Relaxed surfaces of ScY3O6 (R3)

Miller indices refer to the conventional cell with roughly a = 5.6 Å, c = 15.1 Å. A slab's termination, or an adsorbate's site, needn't be the most stable one. Unless it was free, the lattice is the bulk crystal's, which may come from another functional.

A (01-12) slab (18 O, 3 Sc and 9 Y atoms), relaxed in r2SCAN+rVV10 with the first 10 atoms held:
30
Lattice="5.664 0 0 0 5.8974 0 0 0 25.9243" pbc="T T F"
O 4.822 2.402 11.734
O 3.799 5.41 11.732
Y 2.832 3.291 12.018
Sc 0 0.408 12.062
O 1.614 1.66 12.847
O 1.125 4.699 12.798
Y 2.832 0.073 13.803
Y 0 3.052 13.823
O 4.892 0.851 14.061
O 3.572 3.771 14.192
O 1.049 2.13 7.807
O 1.929 5.018 7.759
Y 0.096 0.165 7.943
Sc 2.696 3.168 8.13
O 3.985 1.55 8.662
O 4.438 4.424 8.707
Y 5.617 2.823 9.677
Y 2.861 5.818 9.685
O 2.071 3.518 10.019
O 0.699 0.522 10.098
O 0.955 2.743 15.822
O 2.013 5.631 15.831
Y 5.619 0.537 16.114
Sc 2.885 3.555 16.189
O 3.954 1.938 16.932
O 4.471 4.792 17.002
Y 2.712 0.252 17.843
Y 0.145 3.181 17.822
O 2.051 4.079 18.107
O 0.785 1.118 18.168

A (0001) slab (18 O, 3 Sc and 9 Y atoms), relaxed in r2SCAN+rVV10 with the first 10 atoms held:
30
Lattice="5.664 0 0 -2.832 4.9052 0 0 0 29.2213" pbc="T T F"
Y 0 3.27 12.558
O 3.957 0.131 13.36
O 0.967 1.413 13.36
O 3.572 3.361 13.36
Sc 2.832 1.635 14.289
Y 0 0 14.975
O 2.06 0.217 15.766
O 4.446 1.676 15.766
O 1.99 3.013 15.766
Y 0 3.27 16.664
Y 0 0 7.986
O 1 1.75 8.471
O -1.816 3.164 8.471
O 0.816 4.896 8.471
Sc 0 3.27 9.425
Y 2.832 1.635 9.825
O -0.811 1.839 10.853
O 1.645 3.284 10.853
O -0.834 4.688 10.853
Y 0 0 11.746
Y 2.832 1.635 17.434
O 0.746 1.695 18.303
O -1.737 3.411 18.303
O 0.991 4.704 18.303
Sc 0 0 19.363
Y 0 3.27 19.805
O 1.716 0.026 20.712
O 4.784 1.473 20.712
O 1.997 3.406 20.712
Y 2.832 1.635 21.339

A (11-23) slab (30 O, 5 Sc and 15 Y atoms), relaxed in r2SCAN+rVV10 with the first 14 atoms held:
50
Lattice="5.8974 0 0 2.7199 9.4257 0 0 0 27.1638" pbc="T T F"
O 2.232 2.623 11.479
Y 6.011 3.371 12.155
Y 5.772 0.036 12.556
O 3.571 0.629 13.105
O 4.38 4.109 13.43
Sc 3.128 5.904 13.421
O 5.121 6.806 13.491
O 1.522 4.571 13.598
O 0.593 1.762 13.795
Y 2.793 2.598 13.764
O 2.232 7.728 13.931
Y 6.011 8.476 14.608
Y 5.772 5.142 15.009
O 3.571 5.734 15.557
Y 5.117 8.825 7.941
O 3.115 9.284 8.147
O 1.069 3.321 8.61
O 1.79 6.01 8.619
O 4.325 3.768 8.676
Sc 5.879 5.053 8.732
Y 5.43 1.853 8.897
O 3.38 0.85 8.978
O 4.899 7.006 8.964
Y 2.688 7.593 9.68
Y 2.61 4.227 9.868
O 6.203 4.989 10.718
Sc 3.112 0.798 11.024
O 5.128 1.693 11.047
O 7.071 8.41 11.043
O 4.211 8.911 11.109
O 3.283 6.069 11.307
Y 5.429 6.946 11.327
Sc 0.47 1.575 15.817
O 4.411 9.232 15.925
O 4.741 0.279 15.994
O 2.406 2.513 16.01
Y 2.815 7.716 16.146
O 6.512 6.878 16.192
O 5.507 3.371 16.364
Y 3.252 4.298 17.268
Y 3.174 0.904 17.465
Sc 6.346 6.657 18.186
O 0.921 1.329 18.272
O 2.303 7.756 18.296
O 1.565 4.948 18.409
O 4.833 5.373 18.385
Y 5.935 3.405 18.501
O 3.91 2.564 18.609
O 5.455 8.493 18.853
Y 3.522 8.971 19.349
